Relaxed crystal structures

MnFeF5·2H2O (Imma), relaxed in r2SCAN+U:
{"group": "Imma", "cell": {"a": 7.581, "b": 10.953, "c": 6.617}, "sites": [["Mn", "4a", 0, 0, 0], ["Fe", "4c", 0.25, 0.25, 0.25], ["O", "8h", 0, 0.0678, 0.6948], ["H", "16j", 0.1024, 0.09, 0.6144], ["F", "4e", 0, 0.25, 0.3274], ["F", "16j", 0.2083, 0.1244, 0.0505]]}

LiMnFeF6 (P321), relaxed in r2SCAN+U:
{"group": "P321", "cell": {"a": 8.714, "c": 4.72}, "sites": [["Fe", "1a", 0, 0, 0], ["Fe", "2d", "1/3", "2/3", 0.5003], ["Mn", "3e", 0.3633, 0, 0], ["Li", "3f", 0.7037, 0, 0.5], ["F", "6g", 0.1152, 0.9007, 0.773], ["F", "6g", 0.4202, 0.5416, 0.7304], ["F", "6g", 0.2309, 0.7786, 0.2737]]}

MnTiO2F2 (Pmmm), relaxed in r2SCAN+U:
{"group": "Pmmm", "cell": {"a": 3.004, "b": 6.819, "c": 6.85}, "sites": [["Ti", "1a", 0, 0, 0], ["Ti", "1f", 0.5, 0.5, 0], ["Mn", "1d", 0.5, 0, 0.5], ["Mn", "1g", 0, 0.5, 0.5], ["O", "2o", 0.5, 0.1844, 0], ["O", "2r", 0, 0.5, 0.1832], ["F", "2q", 0, 0, 0.2864], ["F", "2p", 0.5, 0.2901, 0.5]]}

MnRhIr2O5F3 (Pmn21), relaxed in r2SCAN+U:
{"group": "Pmn2_1", "cell": {"a": 3.164, "b": 18.941, "c": 4.536}, "sites": [["Mn", "2a", 0, 0.07, 0], ["Rh", "2a", 0.5, 0.2092, 0.5042], ["Ir", "2a", 0, 0.3238, 0.0043], ["Ir", "2a", 0.5, 0.4412, 0.5042], ["F", "2a", 0, 0.9796, 0.7257], ["F", "2a", 0.5, 0.1191, 0.7806], ["F", "2a", 0, 0.1575, 0.2854], ["O", "2a", 0, 0.2445, 0.726], ["O", "2a", 0.5, 0.2822, 0.2059], ["O", "2a", 0.5, 0.368, 0.808], ["O", "2a", 0, 0.3972, 0.3109], ["O", "2a", 0, 0.4858, 0.697]]}

MnCrOs2O5F3 (Pmn21), relaxed in r2SCAN:
{"group": "Pmn2_1", "cell": {"a": 3.162, "b": 18.624, "c": 4.553}, "sites": [["Mn", "2a", 0, 0.0704, 0], ["Cr", "2a", 0.5, 0.2085, 0.5092], ["Os", "2a", 0, 0.3207, 0.0089], ["Os", "2a", 0.5, 0.4402, 0.5061], ["F", "2a", 0, 0.9817, 0.7159], ["F", "2a", 0.5, 0.1216, 0.7836], ["F", "2a", 0, 0.1536, 0.3128], ["O", "2a", 0, 0.2465, 0.7019], ["O", "2a", 0.5, 0.2752, 0.2016], ["O", "2a", 0.5, 0.3676, 0.8142], ["O", "2a", 0, 0.3935, 0.3137], ["O", "2a", 0, 0.4872, 0.6986]]}

MnGaIr2O5F3 (Pmn21), relaxed in r2SCAN:
{"group": "Pmn2_1", "cell": {"a": 3.155, "b": 18.407, "c": 4.585}, "sites": [["Mn", "2a", 0, 0.0714, 0], ["Ga", "2a", 0.5, 0.2111, 0.5333], ["Ir", "2a", 0, 0.321, 0.0226], ["Ir", "2a", 0.5, 0.4399, 0.522], ["F", "2a", 0, 0.9829, 0.7037], ["F", "2a", 0.5, 0.1205, 0.7619], ["F", "2a", 0, 0.1527, 0.3176], ["O", "2a", 0, 0.2436, 0.7188], ["O", "2a", 0.5, 0.2717, 0.2052], ["O", "2a", 0.5, 0.3669, 0.8323], ["O", "2a", 0, 0.3934, 0.3328], ["O", "2a", 0, 0.4869, 0.7099]]}

MnCrIr2O5F3 (Pmn21), relaxed in r2SCAN+U:
{"group": "Pmn2_1", "cell": {"a": 3.143, "b": 18.678, "c": 4.563}, "sites": [["Mn", "2a", 0, 0.0709, 0], ["Cr", "2a", 0.5, 0.2091, 0.5105], ["Ir", "2a", 0, 0.3216, 0.0068], ["Ir", "2a", 0.5, 0.4405, 0.5052], ["F", "2a", 0, 0.9813, 0.7181], ["F", "2a", 0.5, 0.1221, 0.7799], ["F", "2a", 0, 0.1545, 0.3129], ["O", "2a", 0, 0.2463, 0.7026], ["O", "2a", 0.5, 0.2748, 0.1989], ["O", "2a", 0.5, 0.3675, 0.8145], ["O", "2a", 0, 0.3943, 0.3151], ["O", "2a", 0, 0.4869, 0.6948]]}

MnCrIr2O5F3 (Pmn21), relaxed in r2SCAN:
{"group": "Pmn2_1", "cell": {"a": 3.138, "b": 18.636, "c": 4.56}, "sites": [["Mn", "2a", 0, 0.0706, 0], ["Cr", "2a", 0.5, 0.2084, 0.5106], ["Ir", "2a", 0, 0.3209, 0.0076], ["Ir", "2a", 0.5, 0.4403, 0.506], ["F", "2a", 0, 0.9817, 0.717], ["F", "2a", 0.5, 0.1216, 0.7797], ["F", "2a", 0, 0.1536, 0.3133], ["O", "2a", 0, 0.2456, 0.702], ["O", "2a", 0.5, 0.2737, 0.2006], ["O", "2a", 0.5, 0.367, 0.8151], ["O", "2a", 0, 0.3938, 0.3158], ["O", "2a", 0, 0.4869, 0.6959]]}

MnCrIr2O5F3 (P21/c), relaxed in r2SCAN+U:
{"group": "P2_1/c", "cell": {"a": 21.302, "b": 4.579, "c": 5.501, "beta": 98.68}, "sites": [["Mn", "4e", 0.0695, 0.9937, 0.8899], ["Cr", "4e", 0.2037, 0.0105, 0.6526], ["Ir", "4e", 0.3183, 0.0011, 0.3986], ["Ir", "4e", 0.4393, -0.0003, 0.1326], ["F", "4e", 0.0282, 0.8588, 0.1929], ["F", "4e", 0.1622, 0.8016, 0.916], ["F", "4e", 0.1117, 0.1658, 0.5983], ["O", "4e", 0.2818, 0.8101, 0.675], ["O", "4e", 0.2322, 0.1916, 0.3785], ["O", "4e", 0.4032, 0.8117, 0.4086], ["O", "4e", 0.3545, 0.1887, 0.1221], ["O", "4e", 0.4758, 0.1887, 0.8572]]}

MnCrIr2O5F3 (Pca21), relaxed in r2SCAN+U:
{"group": "Pca2_1", "cell": {"a": 5.608, "b": 18.053, "c": 5.217}, "sites": [["Mn", "4a", 0.4281, 0.0715, 0.25], ["Cr", "4a", 0.8929, 0.2093, 0.2163], ["Ir", "4a", 0.3916, 0.3216, 0.2222], ["Ir", "4a", 0.8923, 0.4406, 0.2228], ["F", "4a", 0.1497, 0.0061, 0.4248], ["F", "4a", 0.1264, 0.1322, 0.0912], ["F", "4a", 0.8482, 0.1413, 0.5322], ["O", "4a", 0.8702, 0.2553, 0.8853], ["O", "4a", 0.1338, 0.263, 0.3918], ["O", "4a", 0.1356, 0.3776, 0.0539], ["O", "4a", 0.8645, 0.3839, 0.5535], ["O", "4a", 0.863, 0.4973, 0.8921]]}
